Relaxed structures: Fm-3m PbTe(100) on P4/nmm LaOBr(001)

4 cells of PbTe(100) on 5 of LaOBr(001), with [01-1] along [120]; the film is strained by +0.7% and +0.7% in the plane and +0.1% along its normal. The learned potential PET-MAD placed the film on the substrate, for up to three pairs of terminations. DFT then relaxed up to 6 Å on each side of the interface, with the rest of the substrate held and the rest of the film rigid, and the same atoms of each slab alone.

The interface (30 Br, 30 La, 30 O, 28 Pb and 28 Te atoms), relaxed in r2SCAN+rVV10:
146
Lattice="4.1433 8.2866 0 -8.2866 4.1433 0 0 0 57.6" pbc="T T F"
Br -6.216 4.146 7.194
Br -2.073 4.146 7.194
Br 2.07 4.146 7.194
Br -2.073 8.29 7.194
Br 2.07 8.29 7.194
La -4.14 2.072 8.782
La 0.003 2.072 8.782
La -4.14 6.215 8.782
La 0.003 6.215 8.782
La -4.14 10.358 8.782
O -2.067 2.072 9.977
O -8.28 4.145 9.979
O -4.136 4.145 9.979
O 0.007 4.145 9.979
O -6.21 6.216 9.977
O -2.067 6.216 9.977
O 2.076 6.216 9.977
O -4.136 8.289 9.979
O 0.007 8.289 9.979
O -2.067 10.359 9.977
La -6.214 4.146 11.18
La -2.071 4.146 11.18
La 2.073 4.146 11.18
La -2.07 8.289 11.18
La 2.073 8.289 11.18
Br -4.143 2.072 12.671
Br 0 2.072 12.671
Br -4.143 6.215 12.671
Br 0 6.215 12.671
Br -4.143 10.358 12.671
Br -6.215 4.143 14.696
Br -2.072 4.143 14.696
Br 2.072 4.143 14.696
Br -2.072 8.287 14.696
Br 2.072 8.287 14.696
La -4.143 2.072 16.19
La 0 2.072 16.19
La -4.143 6.215 16.19
La 0 6.215 16.19
La -4.143 10.358 16.19
O 0 0 17.384
O -2.072 2.072 17.384
O -4.143 4.143 17.384
O 0 4.143 17.384
O -6.215 6.215 17.384
O -2.072 6.215 17.384
O 2.072 6.215 17.384
O -4.143 8.287 17.384
O 0 8.287 17.384
O -2.072 10.358 17.384
La -6.215 4.143 18.579
La -2.072 4.143 18.579
La 2.072 4.143 18.579
La -2.072 8.287 18.579
La 2.072 8.287 18.579
Br -4.143 2.072 20.072
Br 0 2.072 20.072
Br -4.143 6.215 20.072
Br 0 6.215 20.072
Br -4.143 10.358 20.072
Br -6.215 4.143 22.097
Br -2.072 4.143 22.097
Br 2.072 4.143 22.097
Br -2.072 8.287 22.097
Br 2.072 8.287 22.097
La -4.138 2.075 23.595
La -0.005 2.07 23.595
La -4.14 6.211 23.589
La 0 6.214 23.587
La -4.145 10.361 23.589
O -0.005 0.003 24.78
O -2.072 2.072 24.803
O -4.138 4.143 24.784
O -0.001 4.136 24.79
O -6.215 6.212 24.783
O -2.062 6.213 24.773
O 2.062 6.216 24.768
O -4.142 8.285 24.764
O 0.001 8.293 24.789
O -2.07 10.363 24.78
La -6.215 4.144 25.972
La -2.067 4.15 25.992
La -6.213 8.288 25.965
La -2.073 8.286 25.965
La 2.067 8.28 25.985
Br -4.072 6.238 27.497
Br 0.007 6.208 27.542
Br -4.206 10.344 27.474
Br 0.028 2.024 27.569
Br -4.181 2.119 27.57
Te -1.199 4.131 30.904
Te 0.903 8.275 30.917
Te -5.355 6.199 30.999
Te -3.229 10.346 31.02
Pb -0.168 1.046 31.083
Pb -4.307 3.109 31.088
Pb 1.905 5.214 31.055
Pb -2.256 7.228 31.059
Pb -1.192 4.13 34.042
Pb 0.889 8.282 34.045
Te -0.153 1.026 34.145
Te -4.286 3.094 34.148
Te 1.92 5.17 34.103
Pb -5.342 6.203 34.079
Te -2.219 7.232 34.106
Pb -3.248 10.351 34.088
Pb -0.149 1.024 37.415
Pb -4.292 3.096 37.415
Te -1.185 4.132 37.415
Pb 1.923 5.168 37.415
Te -5.328 6.204 37.415
Pb -2.221 7.239 37.415
Te 0.887 8.275 37.415
Te -3.256 10.347 37.415
Te -0.149 1.024 40.673
Te -4.292 3.096 40.673
Pb -1.185 4.132 40.673
Te 1.923 5.168 40.673
Pb -5.328 6.204 40.673
Te -2.221 7.239 40.673
Pb 0.887 8.275 40.673
Pb -3.256 10.347 40.673
Pb -0.149 1.024 43.932
Pb -4.292 3.096 43.932
Te -1.185 4.132 43.932
Pb 1.923 5.168 43.932
Te -5.328 6.204 43.932
Pb -2.221 7.239 43.932
Te 0.887 8.275 43.932
Te -3.256 10.347 43.932
Te -0.151 1.012 47.227
Te -4.294 3.083 47.227
Te 1.921 5.155 47.227
Te -2.223 7.226 47.227
Pb -1.182 4.126 47.323
Pb -5.325 6.198 47.323
Pb 0.89 8.269 47.323
Pb -3.253 10.341 47.323
Pb -0.159 1.042 50.294
Pb -4.302 3.113 50.294
Pb 1.913 5.185 50.294
Pb -2.23 7.256 50.294
Te -1.192 4.124 50.44
Te -5.336 6.196 50.44
Te 0.879 8.267 50.44
Te -3.264 10.339 50.44

The strained slab of Fm-3m PbTe(100) alone (28 Pb and 28 Te atoms), relaxed in r2SCAN+rVV10:
56
Lattice="4.1433 8.2866 0 -8.2866 4.1433 0 0 0 33.6" pbc="T T F"
Te -1.193 4.126 7.049
Te -5.337 6.198 7.05
Te 0.878 8.27 7.05
Te -3.265 10.341 7.05
Pb -0.177 1.069 7.216
Pb -4.321 3.144 7.216
Pb 1.894 5.216 7.216
Pb -2.249 7.284 7.217
Pb -1.194 4.137 10.161
Pb -5.338 6.209 10.162
Pb 0.876 8.28 10.162
Pb -3.267 10.351 10.161
Te -0.156 1.018 10.262
Te -4.299 3.09 10.262
Te 1.916 5.162 10.263
Te -2.228 7.233 10.263
Pb -0.159 1.034 13.54
Pb -4.303 3.106 13.54
Te -1.195 4.142 13.54
Pb 1.912 5.178 13.54
Te -5.338 6.213 13.54
Pb -2.231 7.249 13.54
Te 0.876 8.285 13.54
Te -3.267 10.357 13.54
Te -0.159 1.034 16.798
Te -4.303 3.106 16.798
Pb -1.195 4.142 16.798
Te 1.912 5.178 16.798
Pb -5.338 6.213 16.798
Te -2.231 7.249 16.798
Pb 0.876 8.285 16.798
Pb -3.267 10.357 16.798
Pb -0.159 1.034 20.056
Pb -4.303 3.106 20.056
Te -1.195 4.142 20.056
Pb 1.912 5.178 20.056
Te -5.338 6.213 20.056
Pb -2.231 7.249 20.056
Te 0.876 8.285 20.056
Te -3.267 10.357 20.056
Te -0.161 1.022 23.352
Te -4.305 3.093 23.352
Pb -1.192 4.136 23.448
Te 1.91 5.165 23.352
Pb -5.335 6.208 23.448
Te -2.233 7.236 23.352
Pb 0.879 8.279 23.448
Pb -3.264 10.351 23.448
Pb -0.169 1.052 26.419
Pb -4.312 3.123 26.419
Pb 1.903 5.195 26.419
Pb -2.24 7.266 26.419
Te -1.203 4.134 26.564
Te -5.346 6.205 26.564
Te 0.869 8.277 26.564
Te -3.274 10.349 26.564
